Relaxed surfaces of SiSn3Zr4Te4 (P-42m)

Miller indices refer to the conventional cell with roughly a = 5.7 Å, c = 8.8 Å. A slab's termination, or an adsorbate's site, needn't be the most stable one. Unless it was free, the lattice is the bulk crystal's, which may come from another functional.

A (001) slab (1 Si, 3 Sn, 4 Te and 4 Zr atoms), relaxed in r2SCAN:
12
Lattice="5.692 0 0 0 5.692 0 0 0 21.6499" pbc="T T F"
Te 1.447 1.447 7.4
Te 4.245 4.245 7.4
Zr 4.335 1.357 8.579
Zr 1.357 4.335 8.579
Si 0 0 10.825
Sn 2.846 0 10.825
Sn 0 2.846 10.825
Sn 2.846 2.846 10.825
Zr 1.357 1.357 13.071
Zr 4.335 4.335 13.071
Te 4.245 1.447 14.25
Te 1.447 4.245 14.25

A (001) slab with F added as an adsorbate (1 F, 2 Si, 6 Sn, 8 Te and 8 Zr atoms), relaxed in r2SCAN with the first 16 atoms held:
25
Lattice="5.692 5.692 0 -5.692 5.692 0 0 0 21.6499" pbc="T T F"
Te 1.447 1.447 6.15
Te -1.447 4.245 6.15
Te 4.245 4.245 6.15
Te 1.447 7.139 6.15
Zr -1.357 1.357 7.329
Zr -4.335 4.335 7.329
Zr 1.357 4.335 7.329
Zr -1.357 7.049 7.329
Si 0 0 9.575
Sn -2.846 2.846 9.575
Sn 0 2.846 9.575
Sn 2.846 2.846 9.575
Sn -2.846 5.692 9.575
Si 0 5.692 9.575
Sn 2.846 5.692 9.575
Sn 0 8.538 9.575
Zr 4.337 4.337 11.849
Zr 1.379 7.071 11.824
Zr -1.352 4.34 11.85
Zr 1.373 1.373 12.003
Te 1.454 4.367 13.002
Te -1.325 7.146 13.002
Te 4.144 7.144 12.997
Te 1.452 9.836 12.997
F 1.411 1.411 13.953
